Relaxed surfaces of YbSi3 (I4/mmm)

Miller indices refer to the conventional cell with roughly a = 7.2 Å, c = 10.7 Å. A slab's termination, or an adsorbate's site, needn't be the most stable one. Unless it was free, the lattice is the bulk crystal's, which may come from another functional.

A (001) slab (24 Si and 8 Yb atoms), relaxed in r2SCAN:
32
Lattice="7.1428 0 0 0 7.1428 0 0 0 25.9103" pbc="T T F"
Yb 0 3.571 7.781
Yb 0 0 8.558
Si 2.306 2.247 8.994
Si 4.837 2.247 8.994
Si 2.306 4.896 8.994
Si 4.837 4.896 8.994
Si 2.368 0 10.257
Si 4.775 0 10.257
Si 0 2.358 10.369
Si 0 4.784 10.369
Si 2.203 2.211 11.459
Si 4.94 2.211 11.459
Si 2.203 4.932 11.459
Si 4.94 4.932 11.459
Yb 0 0 12.185
Yb 3.571 0 12.908
Yb 0 3.571 13.002
Yb 3.571 3.571 13.725
Si 1.369 1.361 14.451
Si 5.774 1.361 14.451
Si 1.369 5.782 14.451
Si 5.774 5.782 14.451
Si 3.571 1.213 15.542
Si 3.571 5.93 15.542
Si 1.204 3.571 15.653
Si 5.939 3.571 15.653
Si 1.265 1.325 16.917
Si 5.878 1.325 16.917
Si 1.265 5.818 16.917
Si 5.878 5.818 16.917
Yb 3.571 3.571 17.352
Yb 3.571 0 18.129

A (101) slab (24 Si and 8 Yb atoms), relaxed in r2SCAN:
32
Lattice="7.1428 0 0 -3.5714 6.4202 0 0 0 26.2482" pbc="T T F"
Si -1.42 6.404 7.678
Si 1.42 6.404 7.678
Si 0 1.025 8.365
Yb 0 4.047 8.687
Si 2.233 2.154 8.776
Si 4.91 2.154 8.776
Yb 3.571 4.706 9.152
Si 2.33 0.023 10.08
Si 4.813 0.023 10.08
Yb 0 1.459 11.272
Si -1.321 4.116 11.344
Si 1.321 4.116 11.344
Yb 3.571 2.177 11.662
Si 3.571 5.088 12.098
Si -1.338 6.119 12.678
Si 1.338 6.119 12.678
Si -1.338 2.748 13.57
Si 1.338 2.748 13.57
Si 3.571 3.779 14.15
Yb 0 0.269 14.586
Si -1.321 4.751 14.904
Si 1.321 4.751 14.904
Yb 3.571 0.988 14.976
Si -1.242 2.424 16.168
Si 1.242 2.424 16.168
Yb 3.571 4.161 17.096
Si 1.339 0.293 17.472
Si 5.804 0.293 17.472
Yb 0 4.82 17.561
Si 3.571 1.422 17.883
Si 1.42 2.463 18.571
Si 5.723 2.463 18.571

A (100) slab (36 Si and 12 Yb atoms), relaxed in r2SCAN:
48
Lattice="7.1428 0 0 0 10.6703 0 0 0 25.0435" pbc="T T F"
Si 3.571 5.335 7.617
Si 1.271 4.141 7.813
Si 5.872 4.141 7.813
Si 1.271 6.529 7.813
Si 5.872 6.529 7.813
Si 2.341 0 8.889
Si 4.802 0 8.889
Yb 3.571 2.696 8.851
Yb 3.571 7.974 8.851
Yb 0 1.85 8.986
Yb 0 8.821 8.986
Si 3.571 5.335 10.071
Si 1.331 4.107 10.324
Si 5.812 4.107 10.324
Si 1.331 6.564 10.324
Si 5.812 6.564 10.324
Si 2.249 1.205 11.112
Si 4.894 1.205 11.112
Si 2.249 9.465 11.112
Si 4.894 9.465 11.112
Si 0 0 11.29
Yb 0 2.645 12.522
Yb 3.571 3.483 12.522
Si 1.25 5.335 12.522
Si 5.893 5.335 12.522
Yb 3.571 7.187 12.522
Yb 0 8.025 12.522
Si 0 0 13.754
Si 2.249 1.205 13.932
Si 4.894 1.205 13.932
Si 2.249 9.465 13.932
Si 4.894 9.465 13.932
Si 1.331 4.107 14.719
Si 5.812 4.107 14.719
Si 1.331 6.564 14.719
Si 5.812 6.564 14.719
Si 3.571 5.335 14.972
Yb 0 1.85 16.058
Yb 0 8.821 16.058
Si 2.341 0 16.155
Si 4.802 0 16.155
Yb 3.571 2.696 16.192
Yb 3.571 7.974 16.192
Si 1.271 4.141 17.231
Si 5.872 4.141 17.231
Si 1.271 6.529 17.231
Si 5.872 6.529 17.231
Si 3.571 5.335 17.426

A (323) slab (72 Si and 24 Yb atoms), relaxed in r2SCAN:
96
Lattice="12.4905 0 0 -2.5154 12.5916 0 0 0 25.5723" pbc="T T F"
Si 9.763 11.254 7.618
Si -0.085 4.096 7.777
Si 8.792 5.722 7.894
Si 1.728 0.148 8.006
Yb 10.206 8.378 7.979
Si 7.304 11.824 8.128
Yb 11.529 1.426 8.481
Yb 2.529 5.527 8.471
Si 1.543 2.546 8.735
Si 9.99 3.801 8.707
Si -0.227 6.405 8.681
Si 4.845 7.472 8.834
Yb 1.658 11.175 8.825
Si 5.211 1.375 9.258
Si 2.567 8.35 9.3
Si 8.121 9.94 9.304
Si 3.733 3.167 9.396
Si 7.407 4.425 9.4
Si 4.608 11.238 9.438
Yb 8.206 1.441 9.536
Si 5.18 5.229 9.732
Si -0.037 8.94 9.812
Si 10.201 6.021 9.868
Yb 7.486 7.198 10.183
Si 2.973 0.803 10.31
Si 5.615 9.326 10.449
Yb -1.75 11.239 10.423
Si 7.923 12.12 10.45
Yb -0.139 4.291 10.704
Si 1.062 7.008 10.713
Si 0.681 1.525 10.97
Si 6.062 2.928 11.006
Si 10.254 8.407 11.012
Si 3.188 9.881 11.026
Si 2.778 4.454 11.272
Si 10.639 1.974 11.428
Si 5.807 11.788 11.523
Yb 3.936 7.127 11.647
Si 0.787 10.444 11.661
Yb 8.954 4.263 11.95
Yb 5.516 0.128 11.964
Si 6.141 5.285 12.099
Si -1.261 6.58 12.209
Si 3.84 2.559 12.389
Yb 8.016 9.925 12.387
Si 11.685 0.167 12.567
Si 8.332 1.42 12.572
Si 1.368 3.027 12.766
Si 8.844 7.117 12.806
Si 1.88 8.724 13
Si -1.473 9.977 13.005
Yb 2.196 0.219 13.185
Si 6.371 7.585 13.183
Si 11.472 3.563 13.364
Si 4.071 4.858 13.474
Yb 1.258 5.881 13.623
Yb 4.695 10.016 13.608
Yb 6.276 3.017 13.926
Si 6.909 12.291 13.911
Si 1.89 10.947 14.049
Si -0.428 8.17 14.144
Si 7.434 5.689 14.3
Si 7.023 0.263 14.546
Si -0.043 1.737 14.56
Si 4.149 7.216 14.566
Si 9.531 8.618 14.602
Si 9.15 3.135 14.859
Yb 10.351 5.853 14.869
Si 4.596 0.818 15.123
Si -0.227 10.615 15.122
Yb 9.447 11.497 15.15
Si 7.239 9.341 15.262
Yb 2.726 2.946 15.389
Si 0.01 4.122 15.705
Si 10.249 1.204 15.761
Si 5.032 4.914 15.84
Yb 2.006 8.702 16.036
Si 3.088 11.498 16.135
Si 2.804 5.719 16.172
Si 6.479 6.976 16.176
Si 2.091 0.204 16.269
Si 7.645 1.793 16.273
Si 5 8.769 16.315
Si 5.367 2.671 16.738
Yb 6.038 11.56 16.747
Si 8.669 7.597 16.837
Si 10.439 3.739 16.892
Si 0.221 6.343 16.865
Yb 7.683 4.617 17.101
Yb -1.317 8.718 17.091
Si 0.393 10.911 17.444
Yb 0.006 1.766 17.593
Si 8.484 9.996 17.566
Si 1.419 4.421 17.678
Si 10.296 6.047 17.796
Si -2.067 11.482 17.954

A (102) slab (60 Si and 20 Yb atoms), relaxed in r2SCAN:
80
Lattice="7.1428 0 0 0 17.8307 0 0 0 25.2563" pbc="T T F"
Si 0 4.082 7.653
Yb 0 6.918 7.657
Si 2.203 1.002 8.207
Si 4.94 1.002 8.207
Yb 3.571 7.401 8.308
Yb 3.571 16.25 8.274
Si 1.166 11.869 8.37
Si 5.977 11.869 8.37
Si 1.301 14.343 8.373
Si 5.842 14.343 8.373
Si 1.378 9.334 8.581
Si 5.764 9.334 8.581
Si 2.004 5.054 8.699
Si 5.138 5.054 8.699
Si 0 2.035 8.8
Yb 0 16.843 8.926
Si 3.571 9.829 9.732
Yb 3.571 12.796 9.825
Si 2.25 2.588 9.969
Si 4.893 2.588 9.969
Si 1.336 7.003 10.226
Si 5.806 7.003 10.226
Si 2.362 0.009 10.45
Si 4.781 0.009 10.45
Yb 0 4.379 10.642
Si 1.338 10.683 10.573
Si 5.805 10.683 10.573
Yb 0 13.251 10.744
Si 2.167 15.261 10.702
Si 4.976 15.261 10.702
Yb 3.571 4.911 11.217
Si 3.571 7.888 11.164
Si 0 15.94 11.817
Yb 0 1.142 11.878
Si 1.313 8.547 12.163
Si 5.829 8.547 12.163
Si 2.306 13.272 12.503
Si 4.837 13.272 12.503
Yb 3.571 1.629 12.639
Si 1.223 6.054 12.628
Si 5.92 6.054 12.628
Yb 3.571 10.479 12.617
Si 2.306 16.667 12.753
Si 4.837 16.667 12.753
Si 1.313 3.561 13.094
Si 5.829 3.561 13.094
Yb 0 10.966 13.378
Si 0 13.999 13.439
Yb 3.571 7.197 14.039
Si 3.571 4.22 14.092
Yb 0 16.688 14.512
Yb 0 7.729 14.614
Si 2.167 14.677 14.554
Si 4.976 14.677 14.554
Si 1.338 1.425 14.683
Si 5.805 1.425 14.683
Si 2.362 12.099 14.806
Si 4.781 12.099 14.806
Si 1.336 5.106 15.03
Si 5.806 5.106 15.03
Si 2.25 9.52 15.288
Si 4.893 9.52 15.288
Yb 3.571 17.142 15.431
Si 3.571 2.279 15.524
Yb 0 13.096 16.331
Si 0 10.073 16.457
Si 2.004 7.054 16.557
Si 5.138 7.054 16.557
Si 1.378 2.774 16.676
Si 5.764 2.774 16.676
Si 1.166 0.239 16.886
Si 5.977 0.239 16.886
Yb 3.571 4.707 16.948
Si 1.301 15.596 16.884
Si 5.842 15.596 16.884
Si 2.203 11.107 17.05
Si 4.94 11.107 17.05
Yb 3.571 13.688 16.983
Yb 0 5.19 17.599
Si 0 8.026 17.603

A (314) slab (72 Si and 24 Yb atoms), relaxed in r2SCAN:
96
Lattice="7.3467 0 0 -0.4021 21.4934 0 0 0 27.5883" pbc="T T F"
Si 5.968 19.069 7.624
Si 2.934 0.465 8.109
Si 0.562 20.669 8.099
Si 4.539 16.608 8.244
Yb 5.788 0.456 8.323
Yb 3.18 19.15 8.609
Si 0.984 1.577 8.85
Si 0.435 18.333 9.044
Si 2.459 12.974 9.347
Si 6.444 15.945 9.573
Si 6.237 3.173 9.662
Si 4.364 14.557 9.688
Yb 1.973 16.009 9.994
Si 5.806 19.473 10.013
Si 1.048 10.509 10.082
Yb 3.554 2.343 10.29
Yb 7.037 13.155 10.334
Si 4.626 17.371 10.546
Si 2.214 4.854 10.605
Si 4.283 12.197 10.73
Si 3.824 20.998 10.844
Yb 0.84 21.063 10.911
Si 6.206 6.9 11.041
Si 6.14 1.186 11.139
Si 0.8 2.8 11.065
Si 0.864 8.412 11.431
Si 2.965 9.926 11.432
Si 5.116 4.598 11.483
Si 2.56 18.746 11.486
Yb 5.871 9.955 11.73
Si 2.38 13.473 11.706
Yb -0.24 17.869 12.085
Si 0.786 6.022 12.187
Yb 3.518 7.119 12.209
Si 1.165 11.421 12.309
Si 5.559 20.417 12.401
Yb 4.758 15.099 12.497
Si 0.383 15.016 12.567
Si 3.021 0.771 12.812
Si 5.001 2.353 12.912
Si 2.3 16.66 12.891
Si 4.297 18.207 13.054
Si 6.783 4.02 13.23
Si 6.452 12.729 13.25
Yb 2.486 3.845 13.385
Si 6.225 7.516 13.408
Si 1.329 20.026 13.51
Yb 0.199 1.154 13.761
Yb 3.675 11.836 13.827
Si 2.144 14.458 14.078
Si 4.996 5.474 14.18
Yb 1.388 9.146 14.203
Si 4.77 0.261 14.338
Si 4.438 8.971 14.359
Si 6.521 16.277 14.534
Si 6.221 10.638 14.676
Si 1.172 17.824 14.697
Si 0.853 12.22 14.777
Si 3.089 19.468 15.022
Yb 6.061 19.385 15.091
Si 5.26 14.066 15.187
Si 2.709 1.57 15.279
Yb 0.356 5.871 15.379
Si 3.088 6.968 15.401
Yb 3.712 16.615 15.504
Yb 5.351 3.035 15.858
Si 1.092 21.011 15.883
Si 6.105 8.392 16.105
Si 0.912 15.738 16.102
Si 0.91 3.065 16.156
Si 3.01 4.579 16.158
Si 5.081 11.805 16.449
Si 5.016 6.091 16.547
Si 3.075 10.19 16.523
Yb 2.632 13.421 16.677
Si 6.995 13.485 16.744
Si 6.938 0.793 16.859
Si 1.661 8.137 16.983
Si 6.193 17.113 17.042
Yb 0.32 10.648 17.299
Yb 3.782 21.329 17.254
Si 2.827 2.481 17.506
Si 5.013 15.01 17.575
Yb 1.5 18.475 17.594
Si 4.984 9.818 17.926
Si 6.455 19.927 17.9
Si 4.375 18.539 18.015
Si 1.415 0.017 18.241
Si 3.037 16.151 18.544
Si 2.89 11.413 18.738
Yb 0.292 15.334 18.979
Yb 5.434 12.534 19.265
Si 6.28 17.876 19.344
Si 0.941 12.526 19.479
Si 2.91 13.815 19.489
Si 4.851 15.415 19.965

A (215) slab (72 Si and 24 Yb atoms), relaxed in r2SCAN:
96
Lattice="12.4905 0 0 -2.2789 12.2808 0 0 0 27.2124" pbc="T T F"
Si 7.267 7.769 8.157
Si 8.691 2.93 8.493
Yb 9.802 6.582 8.517
Yb 6.355 5.114 8.594
Si 2.179 7.765 8.956
Si 9.775 0.751 9.055
Si 10.967 4.048 9.226
Si 3.622 5.859 9.174
Si 6.227 2.309 9.278
Si 3.51 10.99 9.387
Si 0.109 6.755 9.462
Si -1.3 9.07 9.532
Yb 8.381 10.033 9.508
Yb 4.886 8.538 9.615
Si 0.824 4.44 9.85
Si 5.817 11.508 10.026
Si 2.509 0.4 10.281
Yb 3.472 3.223 10.251
Si 4.958 0.596 10.451
Yb -0.019 1.82 10.487
Si 8.535 4.68 10.488
Si 7.353 7.305 10.512
Si 9.682 2.554 10.696
Si -1.829 11.236 10.817
Si 2.358 9.296 10.975
Si 7.294 1.37 11.226
Si 6.36 3.779 11.21
Si 5.026 6.015 11.198
Si 9.824 7.9 11.178
Si -0.171 8.25 11.466
Yb 2.09 6.449 11.576
Yb 11.114 5.286 11.816
Si 6.581 9.406 11.946
Si 1.242 11.556 12.13
Yb 9.885 0.112 12.171
Si 2.298 1.573 12.427
Si 1.173 3.823 12.412
Si 9.08 9.832 12.383
Yb 4.138 11.112 12.363
Si 8.34 6.327 12.503
Si 4.224 8.174 12.57
Si -0.98 10.437 12.893
Si 0.237 0.428 13.025
Si 3.627 4.494 12.962
Yb 8.477 3.313 13.213
Yb 5.123 1.962 13.319
Si 11.451 2.681 13.257
Si 6.071 5.193 13.254
Yb 1.477 9.168 13.894
Si 0.529 5.936 13.959
Yb 10.614 7.816 14
Si 7.639 8.449 13.955
Si 6.364 10.702 14.187
Si 7.58 0.692 14.319
Si 2.973 6.636 14.251
Si 2.376 2.956 14.642
Si 10.75 4.802 14.709
Yb 2.462 0.017 14.849
Si 10.01 1.298 14.83
Si 5.427 7.306 14.8
Si 4.302 9.557 14.786
Yb 9.205 11.018 15.041
Si 3.079 11.854 15.082
Si 0.019 1.723 15.267
Yb 7.976 5.844 15.396
Yb 4.51 4.68 15.637
Si 6.771 2.88 15.747
Si 9.267 3.23 16.034
Si 1.574 5.115 16.014
Si 0.24 7.35 16.002
Si -0.694 9.76 15.987
Si 4.242 1.833 16.238
Si 6.15 12.175 16.395
Si 9.408 8.575 16.516
Si 11.737 3.825 16.7
Si 10.556 6.449 16.725
Yb 6.619 9.309 16.726
Si 1.642 10.534 16.761
Si 4.091 10.73 16.932
Yb 3.128 7.906 16.962
Si -1.496 11.902 17.186
Si 5.776 6.69 17.362
Yb 1.714 2.591 17.598
Yb 10.71 1.097 17.704
Si 7.9 2.06 17.68
Si 3.09 0.14 17.825
Si 6.491 4.375 17.751
Si 0.373 8.821 17.935
Si 2.978 5.27 18.039
Si 8.124 7.082 17.987
Si 9.315 10.378 18.158
Si 4.421 3.364 18.257
Yb 0.245 6.015 18.618
Yb 9.289 4.548 18.695
Si 10.399 8.199 18.719
Si 11.823 3.361 19.055

A (312) slab (60 Si and 20 Yb atoms), relaxed in r2SCAN:
80
Lattice="7.3467 0 0 0.8043 17.8125 0 0 0 25.7024" pbc="T T F"
Si 3.152 17.58 7.561
Yb 7.835 16.369 7.689
Si 3.128 15.133 7.889
Si 5.116 3.372 8.011
Si 1.542 9.811 8.342
Yb 1.634 12.779 8.401
Si 4.491 13.083 8.511
Si 6.406 1.265 8.692
Si 5.002 16.493 8.724
Si 6.938 4.622 8.876
Yb 2.522 4.864 8.989
Si 2.735 7.84 9.082
Si 6.433 14.262 9.155
Si 6.909 9.237 9.591
Yb 3.659 1.425 9.684
Si 0.89 2.519 9.695
Yb 4.114 10.351 9.673
Si 6.594 11.77 9.725
Si 1.954 17.794 9.688
Si 1.983 15.245 10.078
Si 5.07 3.96 10.375
Yb 5.26 6.945 10.425
Si 0.846 7.132 10.474
Si 1.288 10.645 10.659
Si 3.348 13.051 10.786
Si 3.827 16.585 10.956
Si 6.245 1.938 11.093
Yb 6.8 16.745 11.09
Si 2.631 8.474 11.481
Si 5.127 14.414 11.693
Si 2.988 3.401 11.827
Yb 7.545 4.495 11.839
Si 2.73 5.956 11.772
Si 5.416 11.878 11.819
Yb 7.926 13.359 11.831
Si 5.554 9.37 12.146
Si 1.924 15.868 12.528
Yb 1.351 1.021 12.566
Si 4.314 1.198 12.603
Si 4.733 4.751 12.787
Si 6.89 7.176 12.915
Si 7.309 10.729 13.1
Yb 2.926 10.906 13.137
Si 3.157 13.872 13.174
Si 6.069 2.558 13.557
Si 6.208 0.049 13.883
Si 1.547 5.971 13.93
Yb 4.079 7.432 13.864
Si 1.288 8.527 13.875
Yb 4.501 16.381 13.872
Si 7.301 15.326 14.009
Si 1.645 3.453 14.221
Si 5.378 9.989 14.609
Yb 5.628 12.995 14.612
Si 1.254 13.155 14.746
Si 1.733 16.688 14.917
Si 2.988 1.282 15.044
Si 3.431 4.796 15.228
Yb 6.363 4.982 15.277
Si 6.553 7.967 15.327
Si 3.098 14.495 15.625
Si 5.029 0.157 15.977
Yb 0.163 1.576 16.03
Si 3.386 9.409 16.007
Yb 0.618 10.502 16.019
Si 3.127 11.946 16.015
Si 4.714 2.69 16.112
Si 5.994 15.477 16.548
Si 1.542 4.087 16.62
Yb 1.754 7.063 16.713
Si 4.686 7.305 16.826
Si 5.217 10.663 17.011
Si 7.425 13.246 16.978
Si 7.936 16.657 17.192
Yb 3.447 16.961 17.301
Si 2.735 2.116 17.361
Si 6.507 8.556 17.691
Si 1.953 14.607 17.814
Yb 4.592 13.371 18.013
Si 1.928 12.159 18.141

A (213) slab (60 Si and 20 Yb atoms), relaxed in r2SCAN:
80
Lattice="7.3467 0 0 3.4723 15.5897 0 0 0 27.8676" pbc="T T F"
Si 9.811 12.9 7.628
Si 2.898 0.336 7.773
Si 4.41 14.634 7.923
Yb 5.765 0.312 8.03
Si 0.966 1.51 8.43
Si 8.433 10.631 8.566
Yb 7.039 13.193 8.613
Si 6.278 3.143 9.052
Si 4.306 12.407 9.117
Yb 3.56 2.391 9.778
Si 2.301 4.943 9.827
Si 6.263 7.029 9.905
Si 9.69 13.675 9.939
Si 2.958 10.116 10.02
Si 8.264 8.625 10.09
Yb 5.882 10.179 10.263
Si 0.821 2.982 10.524
Si 7.724 15.253 10.643
Si 5.038 4.803 10.672
Si 8.501 11.692 10.748
Yb 4.71 15.342 10.69
Si 6.146 1.353 10.754
Yb 3.554 7.394 10.926
Si 8.164 6.34 11.192
Si 6.425 13.123 11.51
Si 6.192 7.91 12.19
Yb 3.64 12.288 12.19
Si 5.001 2.756 12.349
Si 9.441 14.854 12.266
Si 6.873 4.399 12.411
Si 2.99 1.181 12.486
Yb 2.491 4.308 12.739
Yb 8.644 9.552 12.818
Si 4.295 9.474 12.9
Si 5.019 5.92 13.037
Si 6.183 11.168 13.087
Si 8.18 12.724 13.112
Yb 7.527 1.651 13.426
Si 5.199 14.579 13.355
Si 2.981 7.308 13.842
Si 4.768 0.784 14.025
Yb 7.568 6.441 14.441
Si 6.022 9.103 14.512
Si 2.73 2.172 14.83
Si 3.041 10.958 14.756
Si 5.039 12.513 14.781
Yb 9.924 14.129 15.049
Si 6.926 14.208 14.967
Yb 5.258 3.784 15.129
Si 4.759 6.911 15.381
Si 0.876 3.693 15.457
Si 2.747 5.336 15.518
Si 9.126 8.828 15.602
Si 1.556 0.182 15.678
Yb 7.581 11.393 15.678
Si 4.796 10.559 16.358
Si 6.932 1.752 16.675
Yb 4.195 0.698 16.941
Si 1.603 6.739 17.113
Si 2.72 11.99 17.12
Si 2.711 3.289 17.196
Yb 6.511 8.34 17.178
Si 3.497 8.428 17.225
Si 6.928 5.11 17.343
Yb 5.339 13.503 17.604
Si 8.263 13.565 17.848
Si 10.304 15.057 17.778
Si 8.878 10.007 17.929
Si 1.485 1.063 17.962
Si 5.448 3.149 18.041
Yb 4.189 5.701 18.09
Si 1.471 4.949 18.815
Si 6.915 11.275 18.751
Yb 4.182 10.488 19.254
Si 10.135 13.05 19.301
Si 6.783 6.582 19.437
Yb 1.984 7.78 19.837
Si 6.812 9.048 19.945
Si 4.851 7.756 20.095
Si 8.757 10.782 20.24

A (323) slab (72 Si and 24 Yb atoms), relaxed in r2SCAN:
96
Lattice="12.4905 0 0 -2.5154 12.5916 0 0 0 25.5812" pbc="T T F"
Yb -1.828 11.264 7.641
Si 7.894 12.212 7.846
Si 3.016 0.491 8.014
Yb -0.148 4.118 7.962
Si 0.78 6.816 8.252
Si 10.167 8.508 8.412
Si 0.745 1.411 8.47
Si 6.388 2.775 8.626
Si 2.685 4.304 8.647
Si 10.403 1.874 8.65
Si 5.456 9.226 8.693
Yb 3.786 6.997 8.77
Si 3.139 9.87 9.033
Si 0.691 10.795 9.031
Si 5.841 11.613 8.969
Si 11.073 6.438 9.214
Yb 5.633 0.109 9.309
Yb 8.949 4.351 9.267
Si 6.059 5.088 9.401
Si 3.947 2.401 9.469
Si 1.358 8.485 9.756
Yb 8.057 9.998 9.788
Si 11.663 0.179 9.907
Si 8.3 1.624 10.048
Si 8.864 7.286 10.11
Si 1.342 2.974 10.194
Si -1.493 10.043 10.28
Si 6.265 7.795 10.617
Si 4.016 4.825 10.672
Yb 2.114 0.219 10.802
Si 11.478 3.65 10.791
Yb 1.173 5.841 11.038
Si 6.792 12.224 11.177
Si 1.841 10.941 11.285
Si 7.312 5.768 11.363
Yb 6.142 2.999 11.54
Si -0.473 8.26 11.538
Yb 4.643 10.007 11.481
Si 4.017 7.096 11.791
Si 7.048 0.259 11.918
Si -0.158 1.754 11.905
Si 9.11 3.127 11.969
Si 9.548 8.694 11.958
Si 4.595 0.621 12.321
Yb 10.295 5.924 12.296
Si 7.151 9.237 12.565
Si -0.231 10.502 12.555
Yb 9.388 11.544 12.738
Yb 2.866 3.06 12.843
Si -0.006 4.102 13.027
Si 5.103 5.366 13.017
Si 10.174 1.391 13.26
Yb 1.959 8.68 13.286
Si 2.706 5.909 13.623
Si 3.144 11.476 13.613
Si 2.437 0.258 13.676
Si 7.721 1.753 13.664
Si 8.237 7.507 13.79
Si 0.237 6.343 14.044
Yb 6.112 11.604 14.041
Yb 7.611 4.596 14.101
Si 4.942 8.836 14.218
Si 10.413 3.663 14.296
Si 5.462 2.379 14.404
Yb -1.41 8.762 14.543
Yb 0.165 1.793 14.779
Si 0.776 10.953 14.79
Si 8.238 9.779 14.909
Si 5.989 6.808 14.964
Si 1.256 4.561 15.301
Si -1.579 11.629 15.387
Si 6.47 0.388 15.533
Si 3.39 7.318 15.471
Si 3.107 1.833 15.675
Yb 4.197 4.605 15.793
Si 10.896 6.118 15.825
Si 8.307 12.202 16.112
Si 6.195 9.515 16.18
Yb 9.137 1.903 16.272
Yb 3.305 10.253 16.314
Si 1.181 8.165 16.367
Si 9.115 4.734 16.548
Si 6.413 2.991 16.613
Si 11.563 3.808 16.55
Yb 8.467 7.606 16.811
Si 4.367 0.138 16.931
Si 6.798 5.378 16.888
Si 9.569 10.3 16.934
Si 5.866 11.828 16.955
Si 1.534 0.6 17.111
Si 2.087 6.096 17.169
Si -1.016 7.787 17.329
Si 11.753 1.521 17.567
Yb -0.089 10.486 17.62
Si 4.36 2.391 17.735
Yb 1.592 3.339 17.94

A (211) slab (48 Si and 16 Yb atoms), relaxed in r2SCAN:
64
Lattice="7.3467 0 0 -3.0701 12.1073 0 0 0 27.0357" pbc="T T F"
Si 5.078 2.641 7.66
Si -0.613 11.121 7.83
Si 2.793 7.318 7.919
Yb 4.062 9.899 8.06
Si -0.419 3.989 8.28
Yb 2.509 4.33 8.391
Si -0.597 8.786 8.604
Si 6.397 0.674 8.66
Si 1.236 10.306 9.194
Si 0.875 6.861 9.313
Si 0.887 2.095 9.405
Yb 5.241 6.543 9.479
Yb 3.651 1.059 9.684
Si -1.893 11.687 9.85
Si 5.074 3.629 9.893
Si 2.675 8.276 10.15
Si -1.841 9.265 10.69
Si 6.265 1.744 10.913
Si 2.727 5.881 10.928
Yb 0.187 4.44 11.238
Si -0.021 10.807 11.366
Yb 2.968 10.933 11.443
Si 2.977 3.37 11.49
Si -0.491 7.26 11.832
Si 4.718 4.88 12.164
Yb 1.327 1.124 12.499
Si 1.252 8.765 12.494
Si 4.306 1.305 12.571
Yb 4.065 7.723 12.768
Si 1.542 6.277 13.031
Si -1.931 10.317 13.022
Si 6.052 2.838 13.294
Si 1.697 3.829 13.741
Si 6.206 0.39 14.004
Si -0.737 8.457 14.014
Yb 0.613 11.052 14.267
Si 3.443 5.361 14.465
Yb -0.925 5.542 14.536
Si 3.427 10.01 14.542
Si 3.031 1.787 14.871
Si -2.177 11.514 15.204
Si 4.772 3.297 15.546
Yb 1.711 7.841 15.592
Si 4.699 7.967 15.67
Yb 0.215 2.227 15.798
Si 5.022 0.786 16.108
Si 1.484 4.923 16.122
Si -0.827 9.509 16.346
Si 2.003 10.498 16.885
Si 2.675 3.038 17.143
Si -0.775 7.088 17.186
Yb 4.098 5.607 17.352
Yb 2.508 0.124 17.556
Si -0.484 4.572 17.631
Si 3.804 11.913 17.722
Si 3.443 8.469 17.841
Si 1.352 5.993 18.376
Si -2.071 9.988 18.432
Yb 5.24 2.337 18.645
Si 0.821 2.678 18.756
Yb 0.617 8.875 18.976
Si 1.886 11.456 19.117
Si 5.292 7.653 19.205
Si 2.671 4.026 19.376

A (312) slab (60 Si and 20 Yb atoms), relaxed in r2SCAN:
80
Lattice="7.3467 0 0 0.8043 17.8125 0 0 0 25.5656" pbc="T T F"
Yb 6.626 10.956 7.86
Si 3.741 10.828 7.971
Si 6.552 13.853 8.084
Si 5.498 5.196 8.244
Si 3.83 6.863 8.262
Si 2.436 2.431 8.385
Yb 7.63 7.313 8.43
Si 2.309 0.041 8.645
Si 5.089 8.801 8.568
Yb 7.869 16.38 8.553
Si 3.303 15.044 8.802
Si 4.74 3.055 8.881
Si 1.733 9.88 9.111
Si 4.635 12.866 9.178
Yb 1.745 12.788 9.401
Si 6.358 1.303 9.53
Si 4.964 16.534 9.628
Yb 2.627 4.852 10.004
Si 7.086 4.991 10.077
Si 2.629 7.866 10.117
Si 0.827 2.64 10.359
Si 6.652 14.397 10.421
Si 6.773 9.231 10.717
Si 6.585 11.901 10.658
Si 1.909 17.775 10.718
Yb 4.079 10.394 10.848
Yb 3.643 1.393 10.873
Si 1.96 15.245 10.951
Yb 5.121 6.938 11.336
Si 5.05 3.961 11.377
Si 0.722 7.023 11.391
Si 1.247 10.595 11.561
Si 3.409 13.042 11.805
Si 3.793 16.581 11.925
Si 6.277 1.937 11.998
Yb 6.806 16.813 12.053
Si 2.55 8.486 12.495
Si 5.15 14.436 12.626
Si 2.709 5.946 12.703
Yb 7.532 4.49 12.809
Yb 0.619 13.323 12.757
Si 3.001 3.377 12.94
Si 5.442 11.867 12.862
Si 5.6 9.326 13.071
Yb 1.344 0.999 13.512
Si 4.358 1.232 13.641
Si 1.874 15.875 13.568
Si 4.742 4.771 13.761
Si 6.904 7.217 14.005
Si 7.429 10.79 14.175
Yb 3.03 10.875 14.23
Si 3.101 13.851 14.189
Si 6.191 2.567 14.615
Yb 4.072 7.419 14.718
Yb 4.508 16.42 14.693
Si 6.242 0.038 14.848
Si 1.378 8.581 14.849
Si 1.565 5.911 14.907
Si 1.499 3.415 15.144
Si 7.324 15.173 15.207
Si 5.522 9.947 15.448
Si 1.065 12.821 15.488
Yb 5.524 12.961 15.561
Si 3.187 1.278 15.938
Si 1.793 16.51 16.036
Yb 6.406 5.025 16.165
Si 3.516 4.947 16.387
Si 6.418 7.933 16.455
Si 3.411 14.758 16.684
Si 4.847 2.768 16.763
Si 5.842 17.771 16.92
Yb 0.282 1.432 17.013
Si 3.062 9.011 16.998
Yb 0.521 10.5 17.136
Si 5.715 15.382 17.181
Si 4.321 10.95 17.304
Si 2.653 12.617 17.322
Si 1.599 3.96 17.482
Si 4.41 6.985 17.595
Yb 1.525 6.857 17.706
